Relaxed surfaces of DyPaO4 (I41/amd)

Miller indices refer to the conventional cell with roughly a = 5.4 Å, c = 10.7 Å. A slab's termination, or an adsorbate's site, needn't be the most stable one. Unless it was free, the lattice is the bulk crystal's, which may come from another functional.

A (112) slab (8 Dy, 32 O and 8 Pa atoms), relaxed in r2SCAN:
48
Lattice="6.5597 0 0 0 7.5826 0 0 0 26.389" pbc="T T F"
O 5.94 1.034 7.754
O 2.66 2.757 7.754
O 6.105 4.586 7.803
O 2.825 6.788 7.803
Pa 3.802 0.945 8.553
Pa 0.522 2.846 8.553
Dy 3.856 4.745 8.602
Dy 0.576 6.629 8.602
O 1.598 1.012 9.333
O 4.878 2.78 9.333
O 1.672 4.711 9.374
O 4.951 6.663 9.374
O 3.823 0.884 10.839
O 0.544 2.908 10.839
O 3.827 4.782 10.876
O 0.547 6.592 10.876
Dy 1.631 0.955 11.648
Dy 4.911 2.836 11.648
Pa 1.638 4.736 11.64
Pa 4.918 6.638 11.64
O 5.987 0.9 12.436
O 2.707 2.891 12.436
O 6.026 4.792 12.394
O 2.746 6.581 12.394
O 1.609 1.001 13.995
O 4.889 2.79 13.995
O 1.648 4.691 13.953
O 4.927 6.683 13.953
Pa 5.997 0.945 14.749
Pa 2.717 2.846 14.749
Dy 6.003 4.746 14.741
Dy 2.723 6.628 14.741
O 3.808 0.991 15.513
O 0.528 2.8 15.513
O 3.811 4.675 15.55
O 0.531 6.699 15.55
O 5.963 0.92 17.015
O 2.683 2.872 17.015
O 6.036 4.803 17.056
O 2.756 6.571 17.056
Dy 3.778 0.954 17.787
Dy 0.498 2.838 17.787
Pa 3.833 4.737 17.835
Pa 0.553 6.637 17.835
O 1.53 0.795 18.586
O 4.809 2.997 18.586
O 1.695 4.826 18.635
O 4.974 6.548 18.635

A (111) slab (12 Dy, 48 O and 12 Pa atoms), relaxed in r2SCAN:
72
Lattice="7.5826 0 0 -3.7913 11.3577 0 0 0 26.291" pbc="T T F"
O -1 5.651 7.805
O 3.013 5.905 7.808
Pa 4.728 7.038 8.385
Dy 0.968 7.077 8.393
O -1.099 8.202 8.539
O 4.806 2.736 8.69
O 0.851 2.875 8.676
O 2.918 8.378 8.654
Pa -0.914 3.991 9.184
Dy 2.844 4.052 9.215
O -0.829 11.2 9.514
O 2.738 11.112 9.558
O 0.958 5.342 9.668
O 4.802 5.276 9.673
Dy 0.966 0.993 10.046
Pa 4.704 0.953 10.044
O 4.687 7.833 10.443
O 0.964 7.883 10.411
O 6.593 2.236 10.516
O 2.872 2.243 10.561
Dy -0.963 9.199 10.719
Pa 2.833 9.199 10.751
O -2.897 10.387 11.254
O 0.976 10.393 11.288
O -0.862 4.742 11.407
O 2.813 4.708 11.428
Pa 0.955 5.983 11.872
Dy 4.749 5.974 11.891
O 4.689 1.58 12.237
O 2.768 7.258 12.195
O 0.993 1.536 12.254
O -0.886 7.27 12.261
Dy -0.944 2.851 12.757
Pa 2.855 2.85 12.762
O 2.897 9.805 13.035
O -1.032 9.799 13.087
O 1.032 4.074 13.204
O 4.686 4.068 13.256
Pa -2.855 11.022 13.529
Dy 0.944 11.022 13.534
O 2.799 0.979 14.037
O 0.886 6.603 14.03
O 6.685 0.935 14.054
O 4.815 6.614 14.096
Pa -0.955 7.889 14.419
Dy 2.833 7.898 14.4
O 0.862 9.131 14.884
O -2.813 9.165 14.863
O -0.976 3.48 15.003
O 2.897 3.485 15.037
Pa 4.75 4.674 15.54
Dy 0.963 4.674 15.572
O 0.92 0.272 15.731
O 4.781 0.279 15.775
O 2.896 6.04 15.848
O -0.964 5.99 15.88
Dy 2.826 1.522 16.245
Pa 6.67 1.562 16.247
O -0.958 8.531 16.623
O 2.781 8.597 16.618
O 4.845 2.761 16.733
O 0.829 2.673 16.778
Dy -2.844 9.82 17.076
Pa 0.914 9.882 17.107
O 4.665 5.494 17.637
O -0.851 10.997 17.615
O 2.777 11.137 17.601
O 1.099 5.671 17.752
Dy -0.968 6.796 17.898
Pa 2.854 6.835 17.906
O 4.57 7.967 18.483
O 1 8.222 18.486

A (213) slab (12 Dy, 48 O and 12 Pa atoms), relaxed in r2SCAN:
72
Lattice="6.5597 0 0 2.1912 11.7871 0 0 0 28.4756" pbc="T T F"
O 4.854 11.35 7.754
O 6.044 1.081 8.181
Dy 2.78 10.98 8.539
O 2.68 2.623 8.755
Pa 3.816 0.657 8.991
O 6.108 4.365 9.264
O 7.232 10.571 9.273
Pa 0.539 2.523 9.55
O 2.857 6.326 9.808
O 1.526 0.549 9.882
Dy 3.86 4.219 10.093
O 5.982 8.046 10.232
O 4.916 2.15 10.257
O 2.937 9.676 10.353
Dy 7.163 6.024 10.585
O 1.68 3.995 10.831
Pa 3.863 7.772 11.012
O 5.97 11.677 11.171
Pa 7.076 9.665 11.302
O 4.976 5.815 11.366
O 1.665 7.767 11.736
O 0.524 1.911 11.827
Dy 3.849 11.489 11.988
O 4.927 9.408 12.184
O 3.824 3.611 12.295
Dy 4.907 1.528 12.475
O 8.209 11.148 12.531
O 7.14 5.38 12.764
Pa 1.648 3.384 13.03
O 3.829 7.17 13.22
O 2.705 1.356 13.266
Pa 4.933 5.219 13.565
O 7.106 9.112 13.719
O 5.983 3.285 13.829
Dy 1.618 7.045 14.011
O 2.773 4.946 14.249
O 3.773 10.909 14.227
Dy 4.927 8.811 14.465
O 4.931 0.784 14.647
O 5.999 6.743 14.757
Pa 8.172 10.637 14.911
O 1.65 2.712 15.209
O 2.717 8.685 15.256
Pa 2.706 0.684 15.446
O 5.966 10.475 15.711
O 4.897 4.707 15.944
Dy 6.007 2.54 16.001
O 0.531 0.457 16.18
O 1.618 6.448 16.291
Dy 2.696 4.366 16.488
O 3.831 2.157 16.648
O 4.881 8.089 16.739
O 8.13 10.041 17.109
Pa 6.03 6.19 17.174
O 7.136 4.179 17.304
Pa 2.683 8.083 17.463
O 2.675 0.073 17.645
Dy 5.943 9.831 17.891
O 3.609 6.179 18.123
O 5.998 1.919 18.219
O 7.124 7.809 18.244
Dy 2.686 11.637 18.382
O 2.828 3.519 18.594
O 3.689 9.529 18.668
Pa 3.816 1.545 18.926
O 5.873 5.284 19.203
O 6.997 11.49 19.212
Pa 7.099 3.411 19.485
O 1.675 1.446 19.72
Dy 3.765 4.876 19.937
O 4.871 2.987 20.295
O 1.691 4.505 20.722
